Relaxed structures from a DFT study of a Ga dangling bond (backed by three As) near the interface of HfO2 on GaAs(110)

They can include metastable forms and reference structures, such as a clean host or a free molecule. Learned potentials proposed many of the starting structures, and made any amorphous part.

A reaction's end (As48Ga48H5Hf39O78, net moment 1 μB), relaxed in HSE06:
218
Lattice="11.3358 0 0 0 12.0234 0 -0.0142 0.5917 27.5038" pbc="T T T"
As 7.043 0.107 0.001
Ga 8.206 2.264 0.11
As 1.24 0.099 0.307
As 6.894 4.364 0.286
Ga 2.823 2.038 0.438
As 1.318 4.033 0.437
Ga 8.688 10.366 0.474
Ga 8.498 6.155 0.628
Ga 2.651 10.148 0.575
As 1.284 8.073 0.722
As 7.327 8.31 0.652
Ga 2.621 6.022 0.797
Ga 5.841 0.183 2.2
As 9.803 2.174 2.195
Ga 0.005 0.226 2.403
As 4.29 2.113 2.419
Ga 5.65 4.169 2.41
As 4.301 10.241 2.374
Ga 11.299 4.083 2.46
As 4.312 6.205 2.503
Ga 5.69 8.239 2.504
As 9.943 6.136 2.564
As 9.946 10.247 2.556
Ga 11.242 8.199 2.702
Ga 8.504 2.157 4.304
As 1.418 0.213 4.428
As 7.067 0.17 4.355
Ga 2.907 2.159 4.445
As 7.066 4.147 4.421
As 1.455 4.153 4.409
Ga 2.857 10.242 4.401
Ga 2.846 6.187 4.486
Ga 8.459 6.155 4.504
As 7.092 8.197 4.499
Ga 8.485 10.222 4.51
As 1.458 8.21 4.554
As 9.915 2.185 6.338
Ga 5.676 0.177 6.377
Ga 0.015 4.179 6.395
Ga 5.667 4.172 6.444
As 4.238 10.213 6.431
Ga 0.007 0.193 6.454
As 4.258 2.17 6.478
As 4.265 6.188 6.486
As 9.923 6.184 6.463
Ga 0.003 8.197 6.527
Ga 5.658 8.211 6.478
As 9.932 10.205 6.496
Ga 8.499 2.189 8.351
As 1.443 4.196 8.382
As 7.074 4.184 8.448
Ga 2.819 10.221 8.446
As 7.099 12.192 8.374
As 1.391 0.189 8.494
Ga 2.828 2.173 8.475
Ga 2.852 6.2 8.497
Ga 8.489 6.193 8.454
As 1.429 8.193 8.511
As 7.082 8.213 8.474
Ga 8.529 10.198 8.512
As 9.952 2.215 10.334
Ga 0.042 4.211 10.363
Ga 5.616 4.184 10.441
As 9.906 6.181 10.446
Ga 5.657 12.203 10.351
As 4.22 2.166 10.488
As 4.256 6.221 10.515
Ga 0.026 8.147 10.523
Ga 5.638 8.252 10.459
As 4.181 10.229 10.471
As 9.978 10.173 10.53
Ga 0 12.225 10.546
As 7.239 12.212 12.236
Ga 8.47 2.299 12.251
As 1.51 4.193 12.318
As 7.005 4.213 12.445
Ga 8.361 6.231 12.35
As 1.431 8.111 12.549
As 7.008 8.252 12.468
Ga 2.7 10.205 12.482
Ga 8.537 10.157 12.509
Ga 2.895 2.16 12.591
Ga 2.973 6.153 12.64
As 1.355 12.248 12.635
Ga 5.579 12.121 13.921
Ga 11.321 4.516 14.141
As 10.003 2.385 14.188
As 9.641 6.237 14.401
Ga 11.167 8.151 14.424
As 4.092 10.232 14.403
Ga 5.68 4.171 14.543
Ga 5.612 8.274 14.513
As 4.296 2.097 14.587
Ga 11.161 12.323 14.63
As 4.277 6.2 14.75
As 9.731 10.344 14.74
H 8.978 2.447 15.297
O 1.137 5.05 15.44
H 8.639 11.402 15.508
O 6.293 11.632 15.615
H 6.574 8.498 15.73
O 7.019 4.143 15.967
O 0.416 8.017 16.301
O 0.122 0.769 16.508
Hf 8.333 5.63 16.743
Hf 4.395 11.898 16.658
Hf 1.594 6.249 16.823
O 8.686 7.887 17.21
O 9.076 3.837 17.312
Hf 7.328 11.662 17.285
O 5.914 1.209 17.446
Hf 10.278 9.042 17.364
O 3.115 1.191 17.51
O 6.542 6.314 17.45
O 2.734 10.749 17.499
Hf 6.942 2.885 17.633
O 8.572 1.335 17.662
Hf 10.421 2.361 17.651
O 2.916 4.917 17.695
O 3.252 7.487 17.651
O 5.378 10.506 17.824
O 9.015 10.618 17.834
O 5.114 3.794 17.882
Hf 4.653 5.947 18.032
O 0.27 5.557 18.066
Hf 1.321 12.211 18.069
O 1.107 2.48 18.218
Hf 3.227 3.028 18.397
Hf 3.716 9.302 18.494
O 8.74 5.968 18.747
O 0.089 10.431 18.694
Hf 7.443 7.581 18.938
O 10.831 0.951 19.119
O 10.657 7.943 19.074
O 5.295 7.767 19.245
O 7.297 11.785 19.423
Hf 9.356 11.694 19.591
O 7.17 3.225 19.674
O 10.437 3.475 19.679
Hf 10.567 5.928 19.654
O 2.167 9.071 19.886
O 7.704 9.269 19.913
O 1.943 0.687 19.998
O 4.912 5.243 20.001
O 4.351 2.154 20.056
O 2.265 3.767 20.059
O 4.202 10.376 20.232
Hf 0.739 2.421 20.444
Hf 0.182 9.165 20.395
Hf 6.29 10.512 20.59
O 7.261 6.808 20.825
Hf 8.79 3.393 20.937
O 8.954 1.254 20.969
Hf 5.538 3.464 20.98
O 0.679 6.379 21.06
O 10.145 10.61 21.092
Hf 3.505 0.591 21.248
O 9.415 5.284 21.235
Hf 5.274 6.825 21.258
O 3.302 7.069 21.469
Hf 2.284 5.168 21.577
O 5.446 12.119 21.588
O 10.068 8.052 21.687
Hf 3.136 9.169 21.758
O 5.294 8.838 21.881
O 0.172 1.289 22.087
O 0.915 3.692 22.123
O 7.231 4.326 22.125
O 1.152 8.92 22.25
O 4.115 4.266 22.26
O 7.54 10.861 22.313
O 2.9 1.86 22.598
Hf 8.18 6.253 22.585
O 3.075 11.068 22.576
O 5.938 2.314 22.716
Hf 9.195 9.579 22.732
Hf 9.677 0.893 22.863
O 9.323 2.982 22.859
Hf 0.202 7.247 23.069
O 5.886 6.507 23.177
O 7.748 8.267 23.33
O 1.785 5.897 23.392
Hf 6.272 12.264 23.387
O 9.99 6.056 23.626
Hf 0.962 2.405 23.749
O 10.029 11.14 23.799
Hf 5.814 8.651 23.911
O 7.917 1.13 24.042
Hf 4.231 3.031 23.972
Hf 7.603 3.174 24.016
O 3.54 8.844 23.958
O 10.25 8.6 24.182
O 5.557 10.604 24.303
O 4.607 0.947 24.485
O 7.818 5.314 24.483
O 10.726 1.438 24.61
Hf 3.432 11.379 24.565
O 1.727 12.424 24.679
O 2.43 3.214 24.843
O 4.011 5.036 24.799
O 0.188 4.225 24.901
O 5.927 3.533 25.017
Hf 5.822 5.68 25.192
O 0.878 7.277 25.174
Hf 2.035 5.246 25.292
O 0.951 9.865 25.343
Hf 9.82 5.085 25.382
Hf 11.305 11.664 25.399
O 5.701 7.617 25.557
Hf 2.543 8.539 25.674
O 8.819 3.371 25.795
Hf 10.726 8.57 26.083
O 3.412 10.312 26.32
O 3.104 6.77 26.425
O 9.733 6.779 26.572
O 10.003 10.428 26.6
H 3.88 2.604 26.796
H 6.412 8.849 26.962
